Relaxed structures: WInO4

One point defect at a time was put into WInO4: W vacancy; In-on-W antisite. The perfect cell has 24 atoms. Its lattice was held, and the atoms relaxed.

WInO4 (Cmmm), relaxed in r2SCAN:
{"group": "Cmmm", "cell": {"a": 6.771, "b": 7.001, "c": 3.046}, "sites": [["In", "2a", 0, 0, 0], ["O", "4h", 0.2206, 0, 0.5], ["O", "4i", 0, 0.3081, 0], ["W", "2c", 0, 0.5, 0.5]]}

WInO4 (Cmmm), relaxed in r2SCAN+SOC:
{"group": "Cmmm", "cell": {"a": 6.768, "b": 6.999, "c": 3.047}, "sites": [["In", "2a", 0, 0, 0], ["O", "4h", 0.2205, 0, 0.5], ["O", "4i", 0, 0.3083, 0], ["W", "2c", 0, 0.5, 0.5]]}

A neutral W vacancy in WInO4 (Cmmm), 24-atom cell, relaxed in r2SCAN:
{"group": "Immm", "cell": {"a": 6.771, "b": 7.001, "c": 12.186}, "sites": [["In", "4i", 0, 0, 0.1235], ["In", "4i", 0, 0, 0.3723], ["O", "4e", 0.2162, 0, 0], ["O", "4f", 0.1966, 0, 0.5], ["O", "8l", 0, 0.305, 0.1432], ["O", "8l", 0, 0.3219, 0.3799], ["O", "8m", 0.2178, 0, 0.2472], ["W", "2b", 0, 0.5, 0.5], ["W", "4j", 0, 0.5, 0.2346]]}

A neutral W vacancy in WInO4 (Cmmm), 24-atom cell, relaxed in PBEsol:
{"group": "Immm", "cell": {"a": 6.8, "b": 7.026, "c": 12.083}, "sites": [["In", "4i", 0, 0, 0.1239], ["In", "4i", 0, 0, 0.3739], ["O", "4e", 0.2171, 0, 0], ["O", "4f", 0.2024, 0, 0.5], ["O", "8l", 0, 0.3046, 0.1424], ["O", "8l", 0, 0.322, 0.3794], ["O", "8m", 0.2184, 0, 0.2478], ["W", "2b", 0, 0.5, 0.5], ["W", "4j", 0, 0.5, 0.2346]]}

A neutral W vacancy in WInO4 (Cmmm), 24-atom cell, relaxed in r2SCAN+SOC:
{"group": "Immm", "cell": {"a": 6.768, "b": 6.999, "c": 12.188}, "sites": [["In", "4i", 0, 0, 0.1234], ["In", "4i", 0, 0, 0.3717], ["O", "4e", 0.2164, 0, 0], ["O", "4f", 0.1947, 0, 0.5], ["O", "8l", 0, 0.305, 0.1432], ["O", "8l", 0, 0.3218, 0.3799], ["O", "8m", 0.2181, 0, 0.2469], ["W", "2b", 0, 0.5, 0.5], ["W", "4j", 0, 0.5, 0.2347]]}

A neutral In-on-W antisite in WInO4 (Cmmm), 24-atom cell, relaxed in r2SCAN:
{"group": "Immm", "cell": {"a": 6.771, "b": 7.001, "c": 12.186}, "sites": [["In", "2d", 0, 0.5, 0], ["In", "4i", 0, 0, 0.1259], ["In", "4i", 0, 0, 0.3756], ["O", "4e", 0.2169, 0, 0], ["O", "4f", 0.2051, 0, 0.5], ["O", "8l", 0, 0.3083, 0.1453], ["O", "8l", 0, 0.316, 0.3772], ["O", "8m", 0.2182, 0, 0.2468], ["W", "2b", 0, 0.5, 0.5], ["W", "4j", 0, 0.5, 0.2509]]}

A neutral In-on-W antisite in WInO4 (Cmmm), 24-atom cell, relaxed in PBEsol:
{"group": "Immm", "cell": {"a": 6.8, "b": 7.026, "c": 12.083}, "sites": [["In", "2d", 0, 0.5, 0], ["In", "4i", 0, 0, 0.1257], ["In", "4i", 0, 0, 0.3752], ["O", "4e", 0.2179, 0, 0], ["O", "4f", 0.2054, 0, 0.5], ["O", "8l", 0, 0.3079, 0.1456], ["O", "8l", 0, 0.3152, 0.3783], ["O", "8m", 0.219, 0, 0.2462], ["W", "2b", 0, 0.5, 0.5], ["W", "4j", 0, 0.5, 0.2517]]}

A neutral In-on-W antisite in WInO4 (Cmmm), 24-atom cell, relaxed in r2SCAN+SOC:
{"group": "Immm", "cell": {"a": 6.768, "b": 6.999, "c": 12.188}, "sites": [["In", "2d", 0, 0.5, 0], ["In", "4i", 0, 0, 0.1259], ["In", "4i", 0, 0, 0.3755], ["O", "4e", 0.2166, 0, 0], ["O", "4f", 0.205, 0, 0.5], ["O", "8l", 0, 0.3082, 0.1454], ["O", "8l", 0, 0.3164, 0.377], ["O", "8m", 0.2181, 0, 0.2469], ["W", "2b", 0, 0.5, 0.5], ["W", "4j", 0, 0.5, 0.2507]]}
